Relaxed structures: P63/mmc Mg(0001) on P63/mmc Dy(0001)

4 cells of Mg(0001) on 3 of Dy(0001), with [2-1-10] along [1-100]; the film is strained by −0.2% and −0.2% in the plane and +0.2% along its normal. The learned potential PET-MAD placed the film on the substrate, for up to three pairs of terminations. DFT then relaxed up to 6 Å on each side of the interface, with the rest of the substrate held and the rest of the film rigid, and the same atoms of each slab alone.

The interface (Dy15Mg20), relaxed in r2SCAN+rVV10:
35
Lattice="0 6.2698 0 -5.4298 -3.1349 0 0 0 38.4" pbc="T T F"
Dy -1.81 1.032 6.903
Dy -3.62 4.167 6.903
Dy 0 4.167 6.903
Dy -5.429 -1.048 9.646
Dy -3.619 2.087 9.646
Dy -1.809 5.222 9.646
Dy -3.62 -2.09 12.506
Dy -1.81 1.045 12.506
Dy 0 4.18 12.506
Dy -1.819 -1.037 15.316
Dy -3.637 2.101 15.314
Dy -0.015 2.1 15.312
Dy -3.622 -2.031 18.083
Dy -5.381 1.02 18.096
Dy -1.86 1.019 18.082
Mg -3.588 -0.002 20.865
Mg -0.733 1.646 20.987
Mg -3.587 2.971 20.995
Mg -1.01 4.784 21.015
Mg -4.451 -1.587 23.576
Mg -1.783 0.035 23.585
Mg -4.52 1.537 23.583
Mg -1.773 3.128 23.614
Mg -3.578 0.001 26.199
Mg -0.863 1.568 26.199
Mg -3.578 3.136 26.199
Mg -0.863 4.703 26.199
Mg -4.481 -1.568 28.799
Mg -1.766 0 28.799
Mg -4.481 1.567 28.799
Mg -1.766 3.135 28.799
Mg -3.577 -0.001 31.419
Mg -0.862 1.567 31.419
Mg -3.577 3.134 31.419
Mg -0.862 4.702 31.419

The strained slab of P63/mmc Mg(0001) alone (Mg20), relaxed in r2SCAN+rVV10:
20
Lattice="0 6.2698 0 -5.4298 -3.1349 0 0 0 24" pbc="T T F"
Mg -3.585 -0.003 6.783
Mg -0.869 1.564 6.785
Mg -3.584 3.132 6.785
Mg -0.87 4.699 6.783
Mg -4.488 -1.567 9.404
Mg -1.774 0 9.403
Mg -4.489 1.568 9.405
Mg -1.774 3.134 9.404
Mg -3.585 -0.004 11.998
Mg -0.87 1.564 11.998
Mg -3.585 3.131 11.998
Mg -0.87 4.698 11.998
Mg -4.488 -1.573 14.597
Mg -1.773 -0.005 14.597
Mg -4.488 1.562 14.597
Mg -1.773 3.13 14.597
Mg -3.584 -0.005 17.217
Mg -0.869 1.562 17.217
Mg -3.584 3.13 17.217
Mg -0.869 4.697 17.217
